Relaxed crystal structures

Nb3TeI7 (P3m1), relaxed in r2SCAN+rVV10:
{"group": "P3m1", "cell": {"a": 7.67, "c": 6.949}, "sites": [["Nb", "3d", 0.132, 0.868, 0], ["Te", "1a", 0, 0, 0.2971], ["I", "1b", "1/3", "2/3", 0.7865], ["I", "3d", 0.5012, 0.4988, 0.2229], ["I", "3d", 0.8309, 0.1691, 0.7364]]}

Nb3TeCl7 (P3m1), relaxed in r2SCAN+rVV10:
{"group": "P3m1", "cell": {"a": 6.886, "c": 6.642}, "sites": [["Nb", "3d", 0.14, 0.86, 0], ["Te", "1a", 0, 0, 0.3187], ["Cl", "1b", "1/3", "2/3", 0.7919], ["Cl", "3d", 0.4996, 0.5004, 0.1961], ["Cl", "3d", 0.8329, 0.1671, 0.7651]]}

In3NbTe4 (I-43m), relaxed in r2SCAN+rVV10:
{"group": "I-43m", "cell": {"a": 8.166}, "sites": [["Nb", "2a", 0, 0, 0], ["In", "6b", 0, 0.5, 0.5], ["Te", "8c", 0.1845, 0.1845, 0.1845]]}

NaTl2NbTe4 (I-42m), relaxed in r2SCAN+rVV10:
{"group": "I-42m", "cell": {"a": 8.421, "c": 7.661}, "sites": [["Nb", "2a", 0, 0, 0], ["Na", "2b", 0, 0, 0.5], ["Tl", "4c", 0, 0.5, 0], ["Te", "8i", 0.1814, 0.1814, 0.1934]]}

Nb3TeBr7 (P3m1), relaxed in r2SCAN+rVV10:
{"group": "P3m1", "cell": {"a": 7.189, "c": 6.712}, "sites": [["Nb", "3d", 0.1366, 0.8634, 0], ["Te", "1a", 0, 0, 0.3117], ["Br", "1b", "1/3", "2/3", 0.7852], ["Br", "3d", 0.5006, 0.4994, 0.2111], ["Br", "3d", 0.831, 0.169, 0.75]]}
